Relaxed surfaces of Y8N7 (Fm-3m)

Miller indices refer to the conventional cell with roughly a = 9.8 Å. A slab's termination, or an adsorbate's site, needn't be the most stable one. Unless it was free, the lattice is the bulk crystal's, which may come from another functional.

A (100) slab (21 N and 24 Y atoms), relaxed in r2SCAN with the first 15 atoms held:
45
Lattice="6.9388 0 0 0 6.9388 0 0 0 27.6185" pbc="T T F"
N 3.469 0 12.556
Y 1.772 1.772 12.556
Y 5.167 1.772 12.556
N 0 3.469 12.556
N 3.469 3.469 12.556
Y 1.772 5.167 12.556
Y 5.167 5.167 12.556
Y 3.469 0 15.01
N 1.735 1.735 15.01
N 5.204 1.735 15.01
Y 0 3.469 15.01
Y 3.469 3.469 14.957
N 1.735 5.204 15.01
N 5.204 5.204 15.01
Y 0 0 15.062
N 3.469 0 7.718
Y 1.68 1.68 7.726
Y 5.259 1.68 7.726
N 0 3.469 7.718
Y 1.68 5.259 7.726
Y 5.259 5.259 7.726
N 0 0 7.771
N 1.735 1.735 10.047
N 5.204 1.735 10.047
N 1.735 5.204 10.047
N 5.204 5.204 10.047
Y 0 0 10.095
Y 3.469 0 10.113
Y 0 3.469 10.113
Y 3.469 3.469 10.159
N 0 0 17.486
N 3.469 0 17.505
Y 1.698 1.698 17.462
Y 5.241 1.698 17.462
N 0 3.469 17.505
Y 1.698 5.241 17.462
Y 5.241 5.241 17.462
Y 3.469 0 19.822
N 1.745 1.745 19.815
N 5.194 1.745 19.815
Y 0 3.469 19.822
N 1.745 5.194 19.815
N 5.194 5.194 19.815
Y 0 0 19.89
Y 3.469 3.469 20.027
